Relaxed structures from a DFT study of a free-standing 0.97 nm diameter [10-10] nanowire of WC (P-6m2); 36 atoms per repeat

They can include metastable forms, forms that only their symmetry keeps from distorting, and reference structures, such as a clean host or a free molecule. Many lattices were held, and may come from another functional.

A wire (18 C and 18 W atoms), relaxed in PBEsol:
36
Lattice="5.0513 0 0 0 20.5 0 0 -10.25 17.7535" pbc="T F F"
W 4.913 2.376 5.457
W 4.948 5.125 5.487
W 4.913 7.874 5.457
C 3.427 3.727 5.553
C 3.427 6.523 5.553
C 0.897 1.193 6.614
C 0.897 9.057 6.614
W 2.566 2.281 6.839
C 0.802 3.709 6.82
W 2.491 5.125 6.821
C 0.802 6.541 6.82
W 2.566 7.969 6.839
C 3.33 1.13 8.278
W 5.047 2.232 8.262
C 3.34 3.728 8.311
W 5.02 5.125 8.307
C 3.34 6.522 8.311
W 5.047 8.018 8.262
C 3.33 9.12 8.278
C 0.828 3.709 9.733
W 2.518 5.125 9.739
C 0.828 6.541 9.733
C 0.803 1.13 9.787
W 2.511 2.25 9.756
W 2.511 8 9.756
C 0.803 9.12 9.787
W 0.086 2.299 11.21
C 3.404 3.71 11.191
W 0.016 5.125 11.2
C 3.404 6.54 11.191
W 0.086 7.951 11.21
W 2.525 2.418 12.461
C 0.998 3.686 12.463
W 2.449 5.125 12.537
C 0.998 6.564 12.463
W 2.525 7.832 12.461

A wire (18 C and 18 W atoms, net moment 0.2 μB), relaxed in r2SCAN:
36
Lattice="5.0513 0 0 0 20.5 0 0 -10.25 17.7535" pbc="T F F"
W 4.894 2.368 5.433
W 4.894 7.882 5.433
C 3.413 3.718 5.525
W 4.937 5.125 5.466
C 3.413 6.531 5.525
C 0.9 1.187 6.576
C 0.9 9.063 6.576
W 2.571 2.265 6.832
C 0.797 3.704 6.802
W 2.489 5.125 6.804
C 0.797 6.546 6.802
W 2.571 7.985 6.832
C 3.333 1.119 8.281
W 0.002 2.217 8.259
C 3.339 3.727 8.31
W 5.019 5.125 8.302
C 3.339 6.523 8.31
W 0.002 8.033 8.259
C 3.333 9.131 8.281
C 0.828 3.71 9.737
W 2.522 5.125 9.745
C 0.828 6.54 9.737
C 0.8 1.117 9.792
W 2.514 2.234 9.757
W 2.514 8.016 9.757
C 0.8 9.133 9.792
W 0.105 2.282 11.229
C 3.407 3.701 11.212
W 0.014 5.125 11.216
C 3.407 6.549 11.212
W 0.105 7.968 11.229
W 2.534 2.419 12.491
C 0.997 3.675 12.496
C 0.997 6.575 12.496
W 2.534 7.831 12.491
W 2.445 5.125 12.565
